Relaxed structures: Ia-3 AgSbF6(100) on Fm-3m SrSe(100)

1 cell of AgSbF6(100) on 5 of SrSe(100), with [010] along [01-3]; the film is strained by +3.1% and +3.1% in the plane and −2.6% along its normal. The learned potential PET-MAD placed the film on the substrate, for up to three pairs of terminations. DFT then relaxed up to 6 Å on each side of the interface, with the rest of the substrate held and the rest of the film rigid, and the same atoms of each slab alone.

The interface (16 Ag, 96 F, 16 Sb, 30 Se and 30 Sr atoms), relaxed in r2SCAN+rVV10:
188
Lattice="4.4203 8.8405 0 -8.8405 4.4203 0 0 0 50.4" pbc="T T F"
Se 0.001 0.004 7.647
Se -4.42 4.425 7.647
Se 0.001 4.425 7.647
Se -4.42 8.845 7.647
Se 0.001 8.845 7.647
Sr -2.209 2.214 7.729
Sr -6.629 6.634 7.729
Sr -2.209 6.634 7.729
Sr 2.212 6.634 7.729
Sr -2.209 11.054 7.729
Se -2.21 2.214 10.791
Sr -8.835 4.425 10.766
Sr -4.415 4.425 10.766
Sr 0.005 4.425 10.766
Se -6.63 6.634 10.791
Se -2.21 6.634 10.791
Se 2.211 6.634 10.791
Sr -4.415 8.845 10.766
Sr 0.005 8.845 10.766
Se -2.21 11.054 10.791
Se 0 0 13.902
Sr -2.21 2.21 13.902
Se -4.42 4.42 13.902
Se 0 4.42 13.902
Sr -6.63 6.63 13.902
Sr -2.21 6.63 13.902
Sr 2.21 6.63 13.902
Se -4.42 8.841 13.902
Se 0 8.841 13.902
Sr -2.21 11.051 13.902
Sr 0 0 17.028
Se -2.21 2.21 17.028
Sr -4.42 4.42 17.028
Sr 0 4.42 17.028
Se -6.63 6.63 17.028
Se -2.21 6.63 17.028
Se 2.21 6.63 17.028
Sr -4.42 8.841 17.028
Sr 0 8.841 17.028
Se -2.21 11.051 17.028
Se -4.405 4.422 20.134
Sr -6.65 6.636 20.143
Sr -2.2 6.638 20.087
Sr -2.199 11.057 20.108
Sr -2.178 2.19 20.159
Se -0.012 4.436 20.179
Sr 2.213 6.637 20.153
Se -4.398 8.847 20.157
Se -0.01 8.843 20.186
Se -4.397 13.24 20.192
Se -2.175 2.198 23.212
Sr -4.372 4.437 23.184
Se -6.622 6.623 23.179
Se 2.219 6.615 23.197
Se -2.192 6.675 23.168
Se -2.177 11.013 23.22
Sr -4.52 8.857 23.269
Sr 0.045 4.386 23.386
Sr 0.129 8.818 23.36
Sr 0 0.007 23.456
Ag -2.902 6.576 25.512
Ag -1.489 11.546 25.523
F -3.499 3.552 25.807
F 0.229 6.94 25.808
F -4.68 11.391 25.823
F -0.919 4.342 25.88
F -7.806 4.884 25.928
F -5.213 5.687 25.854
F -4.393 8.809 25.958
F -0.053 9.449 26.063
F -7.247 7.449 26.633
F -1.45 1.801 26.657
Sb -2.102 3.495 27.115
Sb -6.625 5.757 27.139
F -1.891 7.787 27.28
Sb 0.012 8.015 27.345
Sb -4.496 10.21 27.28
F -2.597 10.393 27.275
F 2.489 5.519 27.49
F -2.73 5.235 27.638
F 1.858 8.296 27.611
F -5.994 4.013 27.666
F -3.35 2.694 28.302
F -5.379 6.549 28.333
F -0.816 3.613 28.51
F -7.913 5.668 28.531
F 0.04 6.482 28.461
F -4.526 11.69 28.465
F -4.192 8.935 28.648
F -0.368 9.234 28.741
Ag 1.202 4.637 29.499
Ag 3.277 9.18 29.5
Ag -3.282 6.868 29.559
Ag -1.005 11.393 29.644
F -2.913 4.638 30.482
F -5.9 4.748 30.486
F 1.278 8.063 30.481
F -5.659 10.163 30.477
F -2.258 2.038 30.807
F -1.191 7.007 30.823
F -6.543 7.356 30.812
F -3.201 11.222 30.818
F -3.613 8.574 31.348
F 0.43 1.015 31.365
F -0.404 3.964 31.353
F -0.77 9.655 31.351
Sb -2.193 3.596 31.903
Sb -6.618 5.796 31.904
Sb 0.016 8.01 31.905
Sb -4.401 10.218 31.906
F -3.983 3.233 32.451
F -4.83 6.164 32.453
F 0.807 6.363 32.455
F 3.655 7.444 32.456
F -6.685 4.234 32.989
F -2.112 5.157 32.994
F 1.218 9.017 32.988
F -5.609 9.221 32.995
F -1.477 2.546 33.325
F -7.337 6.838 33.329
F -1.246 7.954 33.331
F -3.139 10.277 33.33
Ag 1.12 4.691 34.236
Ag -3.299 6.903 34.238
Ag 3.335 9.118 34.234
Ag -1.082 11.322 34.231
F -3.449 3.533 35.144
F -5.352 5.853 35.147
F -5.123 11.269 35.148
F 0.73 6.958 35.153
F -0.991 4.592 35.485
F -7.822 4.797 35.489
F -4.468 8.668 35.474
F 0.088 9.566 35.478
F -1.403 1.944 36.014
F 1.44 3.025 36.018
F -1.78 7.646 36.031
F -2.614 10.595 36.019
Sb -2.19 3.588 36.573
Sb -6.614 5.8 36.572
Sb 0.012 8.007 36.571
Sb -4.403 10.227 36.569
F -5.824 4.153 37.122
F -2.975 5.234 37.123
F 2.648 5.443 37.117
F 1.8 8.374 37.12
F -3.399 2.591 37.662
F -0.055 6.444 37.656
F -5.412 6.807 37.654
F -4.322 11.788 37.66
F -0.929 3.646 37.997
F -7.876 5.744 37.998
F -0.706 9.049 37.995
F -3.687 9.177 37.991
Ag 1.241 4.468 38.798
Ag -3.058 6.972 38.822
Ag 3.228 9.316 38.808
Ag -1.308 11.262 38.829
F -5.836 4.663 39.822
F -2.965 4.73 39.813
F 1.362 8.297 40.078
F -5.743 9.945 40.068
F -1.031 7.106 40.194
F -3.344 11.121 40.188
F -2.174 2.172 40.345
F -6.619 7.231 40.349
F -0.455 4.136 40.605
F -8.342 5.267 40.618
F -3.572 8.451 40.669
F -0.807 9.779 40.67
Sb -2.236 3.822 41.315
Sb -6.558 5.581 41.319
Sb -0.032 8.204 41.398
Sb -4.35 10.03 41.388
F -3.92 3.358 41.978
F -4.867 6.036 41.971
F 0.846 6.634 42.065
F -5.225 11.607 42.053
F -6.764 4.02 42.335
F -2.027 5.384 42.329
Ag -0.979 0.581 42.524
Ag 1.015 4.398 42.521
F -5.481 9 42.538
F 1.088 9.241 42.555
F -1.319 8.056 42.732
F -3.07 10.178 42.731
F -1.317 2.897 42.756
F -7.462 6.506 42.766

The strained slab of Ia-3 AgSbF6(100) alone (16 Ag, 96 F and 16 Sb atoms), relaxed in r2SCAN+rVV10:
128
Lattice="4.4203 8.8405 0 -8.8405 4.4203 0 0 0 30.24" pbc="T T F"
F -3.242 3.901 6.597
F -5.555 5.537 6.597
F 0.86 7.001 6.629
F -5.226 11.26 6.629
Ag -5.316 2.783 6.817
Ag -3.472 6.639 6.816
F -4.718 8.642 6.818
F 0.35 9.62 6.816
F -7.966 4.637 7.06
F -0.828 4.793 7.057
F -1.582 7.847 7.307
F -2.784 10.415 7.31
F -1.343 2.089 7.402
F 1.383 2.921 7.417
Sb -1.982 3.714 8.049
Sb 0.197 8.105 7.966
Sb -4.564 10.158 7.968
Sb -6.811 5.714 8.053
F -6.008 4.098 8.748
F 2.55 5.402 8.678
F 1.922 8.441 8.679
F -2.78 5.33 8.752
F -3.351 2.78 9.003
F -5.444 6.648 9.008
F -0.063 6.655 9.17
F -4.307 11.609 9.17
F -3.802 8.994 9.285
F -0.566 9.268 9.283
F -0.829 3.659 9.551
F -7.96 5.76 9.558
Ag 1.054 4.914 10.512
Ag -3.504 6.881 10.547
Ag 3.416 8.927 10.513
Ag -0.88 11.372 10.541
F -2.906 4.65 11.36
F -5.894 4.76 11.364
F 1.284 8.075 11.359
F -5.652 10.175 11.355
F -2.252 2.049 11.685
F -1.185 7.019 11.701
F -6.536 7.368 11.69
F -3.194 11.234 11.696
F 0.437 1.027 12.243
F -0.397 3.976 12.231
F -3.606 8.586 12.226
F -0.763 9.667 12.229
Sb -2.186 3.608 12.781
Sb -6.612 5.808 12.782
Sb 0.023 8.022 12.783
Sb -4.394 10.23 12.784
F -3.976 3.245 13.329
F -4.824 6.176 13.331
F 0.813 6.375 13.333
F 3.662 7.456 13.334
F -6.678 4.246 13.867
F -2.105 5.169 13.872
F 1.225 9.029 13.866
F -5.603 9.233 13.873
F -1.471 2.558 14.203
F -7.33 6.85 14.206
F -1.239 7.966 14.209
F -3.133 10.288 14.208
Ag 1.126 4.703 15.114
Ag -3.292 6.915 15.116
Ag 3.341 9.13 15.112
Ag -1.076 11.334 15.109
F -3.442 3.545 16.021
F -5.346 5.865 16.025
F 0.737 6.97 16.031
F -5.117 11.281 16.026
F -0.984 4.604 16.363
F -7.815 4.809 16.367
F -4.462 8.68 16.352
F 0.094 9.578 16.356
F -1.396 1.956 16.892
F 1.447 3.037 16.896
F -1.774 7.657 16.909
F -2.608 10.607 16.897
Sb -6.608 5.812 17.449
Sb 0.019 8.018 17.449
Sb -4.396 10.239 17.447
Sb -2.184 3.6 17.451
F -5.817 4.165 18
F -2.969 5.246 18.001
F 2.654 5.455 17.995
F 1.807 8.386 17.997
F -3.393 2.602 18.54
F -0.048 6.456 18.534
F -5.406 6.819 18.532
F -4.315 11.8 18.538
F -0.922 3.658 18.875
F -7.87 5.756 18.876
F -0.7 9.06 18.873
F -3.681 9.189 18.869
Ag 1.248 4.48 19.676
Ag -3.051 6.984 19.699
Ag 3.234 9.328 19.686
Ag -1.302 11.274 19.707
F -5.83 4.675 20.7
F -2.958 4.742 20.691
F -5.737 9.957 20.946
F 1.368 8.309 20.956
F -1.025 7.118 21.072
F -3.338 11.133 21.066
F -2.168 2.183 21.223
F -6.612 7.243 21.227
F -0.448 4.148 21.483
F -8.336 5.279 21.496
F -3.565 8.463 21.547
F -0.801 9.791 21.548
Sb -2.23 3.834 22.193
Sb -6.551 5.593 22.197
Sb -0.025 8.216 22.276
Sb -4.343 10.042 22.266
F -4.86 6.048 22.849
F -3.914 3.37 22.856
F 0.853 6.646 22.943
F -5.219 11.618 22.931
F -6.758 4.032 23.213
F -2.021 5.396 23.207
Ag -0.972 0.593 23.402
Ag 1.021 4.41 23.399
F -5.474 9.012 23.416
F 1.094 9.252 23.433
F -1.311 2.909 23.634
F -7.455 6.518 23.644
F -1.313 8.068 23.61
F -3.063 10.189 23.608
